Relaxed structures: TiRhSb

In TiRhSb, a fraction x of the Rh atoms was replaced by Ir. Every composition used one cell of 12 atoms with 4 of these sites, and the atoms and the lattice relaxed.

Ti4IrRh3Sb4 (P-43m), relaxed in PBEsol (VASP):
{"group": "P-43m", "cell": {"a": 6.077}, "sites": [["Ir", "1a", 0, 0, 0], ["Rh", "3c", 0, 0.5, 0.5], ["Sb", "4e", 0.2522, 0.2522, 0.2522], ["Ti", "4e", 0.2491, 0.2491, 0.7509]]}

Ti2IrRhSb2 (P-4m2), relaxed in r2SCAN (VASP):
{"group": "P-4m2", "cell": {"a": 4.33, "c": 6.125}, "sites": [["Ir", "1c", 0.5, 0.5, 0.5], ["Rh", "1a", 0, 0, 0], ["Sb", "2g", 0, 0.5, 0.7539], ["Ti", "2g", 0, 0.5, 0.2519]]}

Ti2IrRhSb2 (P-4m2), relaxed in PBEsol (VASP):
{"group": "P-4m2", "cell": {"a": 4.303, "c": 6.089}, "sites": [["Ir", "1c", 0.5, 0.5, 0.5], ["Rh", "1a", 0, 0, 0], ["Sb", "2g", 0, 0.5, 0.7544], ["Ti", "2g", 0, 0.5, 0.2519]]}

Ti2IrRhSb2 (P-4m2), relaxed in LDA (Quantum ESPRESSO):
{"group": "P-4m2", "cell": {"a": 4.274, "c": 6.046}, "sites": [["Ir", "1c", 0.5, 0.5, 0.5], ["Rh", "1a", 0, 0, 0], ["Sb", "2g", 0, 0.5, 0.7542], ["Ti", "2g", 0, 0.5, 0.2513]]}

Ti4Ir3RhSb4 (P-43m), relaxed in PBEsol (VASP):
{"group": "P-43m", "cell": {"a": 6.096}, "sites": [["Ir", "3d", 0, 0, 0.5], ["Rh", "1b", 0.5, 0.5, 0.5], ["Sb", "4e", 0.2522, 0.2522, 0.7478], ["Ti", "4e", 0.249, 0.249, 0.249]]}

TiIrSb (F-43m), relaxed in LDA (Quantum ESPRESSO):
{"group": "F-43m", "cell": {"a": 6.065}, "sites": [["Ir", "4c", 0.25, 0.25, 0.25], ["Sb", "4b", 0, 0, 0.5], ["Ti", "4a", 0, 0, 0]]}
